Relaxed surfaces of Zr5Te4 (I4/m)

Miller indices refer to the conventional cell with roughly a = 10.8 Å, c = 3.9 Å. A slab's termination, or an adsorbate's site, needn't be the most stable one. Unless it was free, the lattice is the bulk crystal's, which may come from another functional.

A (210) slab (20 Te and 25 Zr atoms), relaxed in r2SCAN:
45
Lattice="3.8815 0 0 0 24.2889 0 0 0 29.6956" pbc="T T F"
Te 1.941 24.011 7.675
Zr 0 21.843 7.781
Te 1.941 19.668 8.055
Zr 0 0.01 9.865
Te 0 16.57 9.865
Zr 1.941 14.412 10.126
Zr 1.941 22.032 10.08
Zr 0 19.472 10.286
Te 0 12.237 10.392
Te 1.941 0.212 12.025
Zr 1.941 17.196 12.003
Te 1.941 9.124 12.318
Zr 0 14.671 12.345
Te 1.941 20.078 12.414
Zr 0 22.323 12.53
Zr 1.941 12.031 12.618
Zr 0 6.957 12.66
Te 1.941 4.789 13.007
Te 0 17.098 14.244
Zr 0 9.874 14.42
Te 0 12.737 14.701
Zr 1.941 7.287 14.848
Zr 1.941 14.954 14.78
Zr 1.941 23.908 14.915
Te 0 1.836 14.994
Zr 0 4.7 15.276
Te 0 21.765 15.451
Te 1.941 9.784 16.688
Zr 0 7.616 17.035
Zr 1.941 2.543 17.078
Zr 0 16.539 17.166
Te 1.941 18.784 17.281
Te 1.941 5.45 17.377
Zr 0 24.191 17.351
Te 1.941 14.361 17.671
Zr 1.941 21.667 17.693
Te 0 2.336 19.304
Zr 0 19.39 19.41
Zr 1.941 0.161 19.57
Zr 1.941 16.83 19.615
Zr 0 14.564 19.831
Te 0 22.293 19.83
Te 1.941 19.194 21.64
Zr 0 17.019 21.915
Te 1.941 14.851 22.021

A (120) slab (20 Te and 25 Zr atoms), relaxed in r2SCAN:
45
Lattice="3.8815 0 0 0 24.2889 0 0 0 30.6596" pbc="T T F"
Te 0 23.266 7.52
Zr 1.941 0.946 8.489
Zr 1.941 22.175 9.396
Te 0 2.866 9.517
Te 1.941 6.398 9.856
Zr 0 24.189 10.513
Zr 0 8.328 10.884
Te 0 21.189 11.358
Zr 1.941 2.112 11.618
Zr 0 4.946 11.563
Te 1.941 10.241 11.909
Te 0 13.816 12.327
Zr 1.941 22.959 12.729
Zr 1.941 7.219 12.84
Te 0 0.768 13.448
Zr 1.941 15.715 13.434
Te 1.941 4.248 13.657
Zr 0 9.518 14.002
Zr 1.941 12.283 13.994
Te 0 17.59 14.559
Te 1.941 21.03 14.911
Zr 0 6.032 14.995
Zr 0 14.573 15.33
Te 1.941 8.117 15.748
Zr 0 23.115 15.665
Te 0 11.557 16.101
Zr 1.941 16.864 16.666
Zr 0 19.629 16.658
Te 1.941 0.61 17.002
Te 0 4.09 17.211
Zr 1.941 13.432 17.225
Zr 1.941 21.927 17.819
Zr 1.941 6.188 17.931
Te 0 15.331 18.333
Te 1.941 18.906 18.75
Zr 1.941 2.746 19.041
Zr 0 24.201 19.096
Te 0 7.957 19.301
Zr 0 20.818 19.776
Zr 0 4.958 20.146
Te 1.941 22.748 20.804
Te 0 1.992 21.143
Zr 1.941 6.972 21.263
Zr 1.941 3.912 22.171
Te 0 5.881 23.14
